Relaxed structures: Ca3Ir2B

One point defect at a time was put into Ca3Ir2B: B vacancy; Ca vacancy (3-fold site); Ca-on-Ir antisite. The perfect cell has 24 atoms. Its lattice was held, and the atoms relaxed.

A neutral B vacancy in Ca3Ir2B (C2/c), 24-atom cell, relaxed in r2SCAN:
23
Lattice="0 -8.3987 0 -3.0588 4.1994 -6.73 9.2905 0 -0.0119" pbc="T T T"
Ca 4.576 -0.543 -6.645
Ca 0.001 3.646 -6.607
Ir 3.017 1.956 -5.899
Ir -1.721 -2.319 -5.824
B 5.758 -2.422 -5.069
Ca 1.136 -0.99 -5.09
Ca 5.889 -5.189 -5.02
B 1.266 1.778 -5.041
Ir -0.545 1.88 -4.274
Ir 4.007 -2.243 -4.211
Ca 2.449 -4.742 -3.464
Ca 7.024 -0.553 -3.503
Ca 3.659 0.562 -3.286
Ca -0.793 -3.563 -3.208
Ir 2.084 -1.918 -2.504
Ir 6.851 -6.103 -2.44
B 5.042 -6.009 -1.69
Ca 5.042 -3.205 -1.69
Ca 0.397 0.757 -1.684
Ir 3.232 -6.103 -0.94
Ir 7.999 -1.918 -0.876
Ca 1.586 -3.563 -0.16
Ca 6.424 -7.837 -0.094

A neutral B vacancy in Ca3Ir2B (C2/c), 24-atom cell, relaxed in PBEsol:
23
Lattice="0 -8.3259 0 -3.021 4.163 -6.6738 9.2241 0 -0.0338" pbc="T T T"
Ca 4.575 -0.542 -6.597
Ca -0.006 3.619 -6.584
Ir 3.093 1.948 -5.911
Ir -1.751 -2.292 -5.758
Ca 1.115 -0.987 -5.056
B 1.325 1.764 -5.076
Ca 5.883 -5.15 -4.997
B 5.674 -2.399 -4.977
Ir -0.474 1.871 -4.261
Ir 3.906 -2.215 -4.142
Ca 2.424 -4.705 -3.456
Ca 7.005 -0.544 -3.469
Ca 3.628 0.556 -3.284
Ca -0.776 -3.552 -3.197
Ir 1.933 -1.889 -2.453
Ir 6.827 -6.06 -2.438
B 5.01 -5.968 -1.69
Ca 5.01 -3.193 -1.69
Ca 0.398 0.792 -1.673
Ir 3.192 -6.06 -0.941
Ir 8.087 -1.889 -0.926
Ca 6.391 -7.77 -0.095
Ca 1.571 -3.552 -0.148

A neutral Ca vacancy (3-fold site) in Ca3Ir2B (C2/c), 24-atom cell, relaxed in r2SCAN:
23
Lattice="0 -8.3987 0 -3.0588 4.1994 -6.73 9.2905 0 -0.0119" pbc="T T T"
Ca 2.609 -3.898 -6.634
Ca -1.431 0.708 -6.628
Ir 3.002 1.684 -5.78
Ir -1.702 -1.89 -5.603
B 1.122 2.104 -5.472
Ca 1.45 -0.759 -5.071
Ca 5.575 -4.958 -5.039
B 5.903 -2.096 -4.638
Ir -0.564 2.31 -4.495
Ir 4.023 -2.515 -4.33
Ca -0.835 -3.491 -3.47
Ca 4.416 0.302 -3.476
Ca 2.197 -5.24 -3.169
Ca -1.302 -0.234 -2.986
Ir 6.711 -6.097 -2.695
Ir 2.098 -2.183 -2.622
B 5.042 -6.071 -1.69
Ca 5.042 -3.311 -1.69
B 0.397 -2.022 -1.684
Ir 7.986 -2.183 -0.758
Ir 3.373 -6.097 -0.685
Ca 2.095 -0.234 -0.382
Ca 7.887 -5.24 -0.211

A neutral Ca vacancy (3-fold site) in Ca3Ir2B (C2/c), 24-atom cell, relaxed in PBEsol:
23
Lattice="0 -8.3259 0 -3.021 4.163 -6.6738 9.2241 0 -0.0338" pbc="T T T"
Ca 2.617 -3.874 -6.619
Ca -1.402 0.695 -6.603
Ir 3.007 1.653 -5.732
Ir -1.662 -1.874 -5.542
B 1.123 2.076 -5.453
Ca 5.554 -4.924 -5.016
Ca 1.444 -0.761 -5.037
B 5.876 -2.087 -4.6
Ir -0.563 2.289 -4.477
Ir 3.991 -2.51 -4.321
Ca -0.823 -3.468 -3.417
Ca 4.382 0.289 -3.434
Ca 2.195 -5.189 -3.175
Ca -1.286 -0.228 -2.979
Ir 6.683 -6.035 -2.684
Ir 2.105 -2.153 -2.597
B 5.01 -6.002 -1.69
Ca 5.01 -3.278 -1.69
B 0.398 -1.979 -1.673
Ir 7.915 -2.153 -0.782
Ir 3.337 -6.035 -0.695
Ca 2.082 -0.228 -0.366
Ca 7.825 -5.189 -0.204

A neutral Ca-on-Ir antisite in Ca3Ir2B (C2/c), 24-atom cell, relaxed in r2SCAN:
24
Lattice="0 -8.3987 0 -3.0588 4.1994 -6.73 9.2905 0 -0.0119" pbc="T T T"
Ca -0.768 0.699 -6.619
Ca 0.082 3.742 -6.466
Ca 3.008 0.531 -6.18
Ir -1.872 -2.346 -5.89
Ca 5.929 3.161 -5.31
B 5.593 -2.287 -5.155
Ca 0.909 -1.314 -4.685
B 1.154 1.459 -4.456
Ir 3.839 -1.821 -4.409
Ir -0.571 2.117 -4.034
Ca 6.802 -0.288 -3.658
Ca -1.122 -3.444 -3.383
Ca 2.261 -4.71 -3.262
Ca 3.693 0.674 -2.93
Ir 6.707 -5.859 -2.487
Ca 5.101 -3.023 -2.336
Ir 2.167 -1.969 -2.283
B 4.943 -5.68 -1.662
Ca 0.432 0.588 -1.738
B 0.378 -2.101 -1.473
Ir 7.771 -1.815 -1.08
Ir 3.25 -5.99 -0.702
Ca 8.703 -4.832 -0.567
Ca 6.391 -7.487 -0.139

A neutral Ca-on-Ir antisite in Ca3Ir2B (C2/c), 24-atom cell, relaxed in PBEsol:
24
Lattice="0 -8.3259 0 -3.021 4.163 -6.6738 9.2241 0 -0.0338" pbc="T T T"
Ca -0.731 0.703 -6.571
Ca 0.091 3.727 -6.425
Ca 3.001 0.494 -6.154
Ir -1.839 -2.338 -5.826
Ca 5.909 3.12 -5.282
B 5.558 -2.285 -5.117
Ca 0.894 -1.314 -4.666
Ir 3.802 -1.805 -4.391
B 1.182 1.436 -4.432
Ir -0.551 2.106 -4.028
Ca 6.77 -0.283 -3.651
Ca 2.243 -4.653 -3.264
Ca -1.104 -3.417 -3.336
Ca 3.669 0.673 -2.931
Ir 6.689 -5.813 -2.462
Ca 5.063 -2.999 -2.33
Ir 2.153 -1.933 -2.267
Ca 0.433 0.596 -1.736
B 4.921 -5.632 -1.649
B 0.373 -2.068 -1.436
Ir 7.695 -1.794 -1.085
Ir 3.198 -5.926 -0.737
Ca 8.662 -4.784 -0.564
Ca 6.358 -7.441 -0.153
